Relaxed structures: F-43m GaN(111)A on R-3m YOF(0001)

4 cells of GaN(111)A on 3 of YOF(0001), with [1-10] along [10-10]; the film is strained by +3.1% and +3.1% in the plane and −1.2% along its normal. The learned potential PET-MAD placed the film on the substrate, for up to three pairs of terminations. DFT then relaxed up to 6 Å on each side of the interface, with the rest of the substrate held and the rest of the film rigid, and the same atoms of each slab alone.

The interface (18 F, 36 Ga, 36 N, 18 O and 18 Y atoms), relaxed in r2SCAN+rVV10:
126
Lattice="0 6.5576 0 -5.6791 -3.2788 0 0 0 56" pbc="T T F"
F -3.784 -2.182 7.466
F -5.676 1.097 7.466
F -1.891 1.097 7.466
Y -1.893 -1.093 8.529
Y -3.786 2.186 8.529
Y 0 2.185 8.529
O -3.784 0 9.1
O -5.678 3.279 9.1
O -1.892 3.279 9.1
O -1.893 -1.092 10.785
O -3.786 2.186 10.785
O 0.001 2.186 10.785
Y -3.787 0.001 11.347
Y -0.001 0.001 11.347
Y -1.894 3.279 11.347
F -3.786 -2.186 12.407
F -1.893 1.093 12.407
F 0 4.372 12.407
F -3.786 0 13.763
F 0 0 13.763
F -1.893 3.279 13.763
Y -3.786 -2.186 14.809
Y -1.893 1.093 14.809
Y 0 4.372 14.809
O -1.893 -1.093 15.365
O -3.786 2.186 15.365
O 0 2.186 15.365
O -3.786 -2.186 17.082
O -1.893 1.093 17.082
O 0 4.372 17.082
Y -1.893 -1.093 17.638
Y -3.786 2.186 17.638
Y 0 2.186 17.638
F -3.786 0 18.684
F 0 0 18.684
F -1.893 3.279 18.684
F -5.673 -1.085 20.029
F -1.887 5.451 20.033
F -3.798 2.185 20.062
Y -5.673 -3.274 21.097
Y -3.756 0.02 21.084
Y -1.919 3.242 21.085
O -3.792 -2.137 21.638
O -1.847 1.064 21.619
O -0.041 4.339 21.652
O -3.75 0.109 23.377
O -5.585 3.222 23.406
O -1.992 3.21 23.36
Y -0.078 4.306 23.844
Y -3.772 -2.069 23.904
Y -1.795 1.054 24.038
F -5.653 -0.96 24.931
F -1.808 5.275 24.997
F -4.193 3.687 25.916
N -2.454 1.106 26.231
Ga -1.592 -0.449 27.35
Ga -4.08 1.025 27.425
Ga -1.573 2.48 27.418
Ga -4.3 -2.338 27.743
N -0.514 4.288 27.779
N -3.386 -0.704 28.142
N -0.479 0.987 28.166
N -3.358 2.656 28.277
Ga -0.509 4.269 29.909
Ga -3.35 -0.665 30.081
Ga -0.514 0.978 30.091
Ga -3.345 2.619 30.153
N -5.255 -0.637 30.652
N -2.401 0.966 30.691
N -5.261 2.602 30.673
N -2.372 4.269 30.67
Ga -5.241 -0.662 32.618
Ga -2.402 0.977 32.618
Ga -5.241 2.616 32.618
Ga -2.402 4.256 32.618
N -4.295 -2.302 33.231
N -1.455 -0.662 33.231
N -4.295 0.977 33.231
N -1.455 2.616 33.231
Ga -4.295 -2.302 35.183
Ga -1.455 -0.662 35.183
Ga -4.295 0.977 35.183
Ga -1.455 2.616 35.183
N -3.348 -0.662 35.797
N -0.509 0.977 35.797
N -3.348 2.617 35.797
N -0.509 4.256 35.797
Ga -3.348 -0.662 37.748
Ga -0.508 0.977 37.748
Ga -3.348 2.616 37.748
Ga -0.508 4.256 37.748
N -5.241 -0.662 38.362
N -2.402 0.977 38.362
N -5.241 2.617 38.362
N -2.402 4.256 38.362
Ga -5.241 -0.662 40.314
Ga -2.402 0.977 40.314
Ga -5.241 2.616 40.314
Ga -2.402 4.256 40.314
N -4.295 -2.302 40.927
N -1.455 -0.662 40.927
N -4.295 0.977 40.927
N -1.455 2.616 40.927
Ga -4.295 -2.302 42.879
Ga -1.455 -0.662 42.879
Ga -4.295 0.977 42.879
Ga -1.455 2.616 42.879
N -3.348 -0.662 43.493
N -0.509 0.977 43.493
N -3.348 2.617 43.493
N -0.509 4.256 43.493
Ga -3.337 -0.643 45.45
Ga -0.509 4.254 45.411
Ga -0.531 0.976 45.45
Ga -3.337 2.595 45.45
N -2.402 0.976 46.03
N -5.23 -0.684 46.053
N -5.23 2.636 46.054
N -2.428 4.254 46.054
Ga -5.388 -0.41 47.98
Ga -5.391 2.354 47.978
Ga -2.103 4.253 47.979
Ga -2.4 0.975 48.05
N -1.469 -0.641 48.541
N -4.267 0.974 48.54
N -1.468 2.589 48.538

The strained slab of F-43m GaN(111)A alone (36 Ga and 36 N atoms), relaxed in r2SCAN+rVV10:
72
Lattice="0 6.5576 0 -5.6791 -3.2788 0 0 0 35.84" pbc="T T F"
N -2.4 0.964 6.788
Ga -1.568 -0.476 7.85
Ga -4.064 0.965 7.849
Ga -1.568 2.406 7.85
N -0.507 4.244 8.276
Ga -4.293 -2.314 8.43
N -3.373 -0.721 8.692
N -0.453 0.965 8.692
N -3.373 2.65 8.692
Ga -0.507 4.244 10.379
Ga -3.345 -0.672 10.616
Ga -0.511 0.965 10.616
Ga -3.345 2.602 10.616
N -5.255 -0.649 11.164
N -2.401 0.965 11.182
N -5.255 2.579 11.165
N -2.371 4.244 11.164
Ga -5.241 -0.674 13.118
Ga -2.401 0.966 13.118
Ga -5.241 2.605 13.118
Ga -2.401 4.244 13.118
N -4.294 -2.313 13.732
N -1.455 -0.674 13.732
N -4.294 0.966 13.732
N -1.455 2.605 13.732
Ga -4.294 -2.313 15.684
Ga -1.455 -0.674 15.684
Ga -4.294 0.965 15.684
Ga -1.455 2.605 15.684
N -3.348 -0.674 16.297
N -0.508 0.966 16.297
N -3.348 2.605 16.297
N -0.508 4.244 16.297
Ga -3.348 -0.674 18.249
Ga -0.508 0.966 18.249
Ga -3.348 2.605 18.249
Ga -0.508 4.244 18.249
N -5.241 -0.674 18.863
N -2.401 0.966 18.863
N -5.241 2.605 18.863
N -2.401 4.244 18.863
Ga -5.241 -0.674 20.814
Ga -2.401 0.966 20.814
Ga -5.241 2.605 20.814
Ga -2.401 4.244 20.814
N -4.294 -2.313 21.428
N -1.455 -0.674 21.428
N -4.294 0.966 21.428
N -1.455 2.605 21.428
Ga -4.294 -2.313 23.38
Ga -1.455 -0.674 23.38
Ga -4.294 0.965 23.38
Ga -1.455 2.605 23.38
N -3.348 -0.674 23.993
N -0.508 0.966 23.993
N -3.348 2.605 23.993
N -0.508 4.244 23.993
Ga -0.509 4.243 25.911
Ga -3.336 -0.655 25.95
Ga -0.531 0.965 25.95
Ga -3.336 2.583 25.951
N -2.402 0.964 26.531
N -5.229 -0.695 26.554
N -5.23 2.624 26.554
N -2.427 4.243 26.554
Ga -5.387 -0.421 28.481
Ga -5.39 2.343 28.478
Ga -2.103 4.241 28.479
Ga -2.4 0.963 28.551
N -1.469 -0.653 29.041
N -4.266 0.963 29.04
N -1.468 2.578 29.039

The interface (18 F, 36 Ga, 36 N, 18 O and 18 Y atoms), relaxed in r2SCAN+rVV10:
126
Lattice="0 6.5576 0 -5.6791 -3.2788 0 0 0 56" pbc="T T F"
F -3.784 -2.182 6.819
F -5.676 1.097 6.819
F -1.891 1.097 6.819
Y -1.893 -1.093 7.882
Y -3.786 2.186 7.882
Y 0 2.185 7.882
O -3.784 0 8.453
O -5.678 3.279 8.453
O -1.892 3.279 8.453
O -1.893 -1.092 10.138
O -3.786 2.186 10.138
O 0.001 2.186 10.138
Y -3.787 0.001 10.7
Y -0.001 0.001 10.7
Y -1.894 3.279 10.7
F -3.786 -2.186 11.76
F -1.893 1.093 11.76
F 0 4.372 11.76
F -3.786 0 13.116
F 0 0 13.116
F -1.893 3.279 13.116
Y -3.786 -2.186 14.162
Y -1.893 1.093 14.162
Y 0 4.372 14.162
O -1.893 -1.093 14.718
O -3.786 2.186 14.718
O 0 2.186 14.718
O -3.786 -2.186 16.435
O -1.893 1.093 16.435
O 0 4.372 16.435
Y -1.893 -1.093 16.991
Y -3.786 2.186 16.991
Y 0 2.186 16.991
F -3.786 0 18.037
F 0 0 18.037
F -1.893 3.279 18.037
F -5.676 -1.09 19.396
F -3.791 2.188 19.395
F -1.894 5.46 19.396
Y -3.756 0.02 20.442
Y -0.034 0.018 20.442
Y -1.893 3.243 20.442
O -3.788 -2.186 21.002
O -1.895 1.094 20.989
O -0.001 4.373 20.999
O -0.073 0.021 22.705
O -3.736 0.051 22.703
O -1.875 3.209 22.703
Y -3.788 -2.186 23.201
Y -0.001 4.373 23.198
Y -1.897 1.095 23.427
F -5.503 -1.048 24.265
F -3.91 2.318 24.26
F -1.949 5.289 24.264
Ga -4.903 -0.569 26.364
Ga -4.645 2.611 26.366
Ga -1.845 4.521 26.364
N -3.797 -2.184 26.597
N -3.833 0.95 26.644
N -1.069 2.834 26.642
N -0.816 6.058 26.644
Ga -0.919 -0.502 28.582
Ga -3.784 1.039 28.582
Ga -1.016 2.749 28.581
Ga -3.799 -2.183 28.665
N -2.82 -0.566 29.214
N -0.01 1.135 29.214
N -2.889 2.717 29.214
N -0.014 4.374 29.245
Ga -2.853 -0.544 31.171
Ga -0.014 1.096 31.171
Ga -2.853 2.735 31.171
Ga -0.014 4.375 31.171
N -4.747 -0.544 31.784
N -1.907 1.096 31.784
N -4.747 2.735 31.784
N -1.907 4.375 31.784
Ga -4.747 -0.543 33.736
Ga -1.907 1.096 33.736
Ga -4.747 2.735 33.736
Ga -1.907 4.375 33.736
N -3.8 -2.183 34.35
N -0.961 -0.543 34.35
N -3.8 1.096 34.35
N -0.961 2.735 34.35
Ga -3.8 -2.183 36.301
Ga -0.961 -0.543 36.301
Ga -3.8 1.096 36.301
Ga -0.961 2.735 36.301
N -2.854 -0.543 36.915
N -0.014 1.096 36.915
N -2.854 2.735 36.915
N -0.014 4.375 36.915
Ga -2.853 -0.544 38.867
Ga -0.014 1.096 38.867
Ga -2.853 2.735 38.867
Ga -0.014 4.375 38.867
N -4.747 -0.544 39.48
N -1.907 1.096 39.48
N -4.747 2.735 39.48
N -1.907 4.375 39.48
Ga -4.747 -0.543 41.432
Ga -1.907 1.096 41.432
Ga -4.747 2.735 41.432
Ga -1.907 4.375 41.432
N -3.8 -2.183 42.046
N -0.961 -0.543 42.046
N -3.8 1.096 42.046
N -0.961 2.735 42.046
Ga -3.805 -2.185 44.018
Ga -0.958 -0.54 44.018
Ga -3.8 1.094 44.015
Ga -0.958 2.728 44.018
N -2.851 -0.552 44.579
N -0.014 1.094 44.579
N -2.851 2.739 44.58
N -0.022 4.372 44.579
Ga -2.877 -0.508 46.588
Ga -5.648 1.092 46.587
Ga -0.017 1.092 46.639
Ga -2.877 2.693 46.588
N -4.751 -0.552 46.998
N -1.906 1.092 46.997
N -4.751 2.735 46.996
N -1.908 4.37 47.142
Ga -1.893 4.379 49.064

The strained slab of F-43m GaN(111)A alone (36 Ga and 36 N atoms), relaxed in r2SCAN+rVV10:
72
Lattice="0 6.5576 0 -5.6791 -3.2788 0 0 0 35.84" pbc="T T F"
Ga -4.793 -0.483 6.577
Ga -4.791 2.685 6.576
Ga -1.855 4.378 6.576
N -3.813 -2.178 6.819
N -3.846 1.101 6.841
N -0.957 2.767 6.841
N -0.956 5.99 6.841
Ga -0.982 -0.524 8.785
Ga -3.797 1.101 8.786
Ga -0.982 2.726 8.785
Ga -3.813 -2.178 8.879
N -2.867 -0.539 9.418
N -0.026 1.101 9.418
N -2.867 2.741 9.418
N -0.027 4.38 9.453
Ga -2.867 -0.538 11.377
Ga -0.028 1.101 11.377
Ga -2.867 2.741 11.377
Ga -0.028 4.38 11.377
N -4.76 -0.538 11.991
N -1.921 1.102 11.991
N -4.76 2.741 11.991
N -1.921 4.38 11.991
Ga -4.76 -0.538 13.943
Ga -1.921 1.102 13.943
Ga -4.76 2.741 13.943
Ga -1.921 4.38 13.943
N -3.814 -2.177 14.556
N -0.974 -0.538 14.556
N -3.814 1.102 14.556
N -0.974 2.741 14.556
Ga -3.814 -2.177 16.508
Ga -0.974 -0.538 16.508
Ga -3.814 1.102 16.508
Ga -0.974 2.741 16.508
N -2.867 -0.538 17.122
N -0.028 1.102 17.122
N -2.867 2.741 17.122
N -0.028 4.38 17.122
Ga -2.867 -0.538 19.073
Ga -0.028 1.101 19.073
Ga -2.867 2.741 19.073
Ga -0.028 4.38 19.073
N -4.76 -0.538 19.687
N -1.921 1.102 19.687
N -4.76 2.741 19.687
N -1.921 4.38 19.687
Ga -4.76 -0.538 21.639
Ga -1.921 1.102 21.639
Ga -4.76 2.741 21.639
Ga -1.921 4.38 21.639
N -3.814 -2.177 22.253
N -0.974 -0.538 22.253
N -3.814 1.102 22.253
N -0.974 2.741 22.253
Ga -3.819 -2.179 24.225
Ga -0.971 -0.535 24.225
Ga -3.814 1.099 24.221
Ga -0.971 2.734 24.225
N -2.865 -0.546 24.786
N -0.028 1.099 24.785
N -2.865 2.745 24.787
N -0.035 4.378 24.786
Ga -2.891 -0.503 26.795
Ga -5.662 1.097 26.794
Ga -0.03 1.098 26.846
Ga -2.891 2.698 26.795
N -4.765 -0.546 27.204
N -1.92 1.098 27.204
N -4.764 2.741 27.203
N -1.922 4.376 27.349
Ga -1.907 4.385 29.27
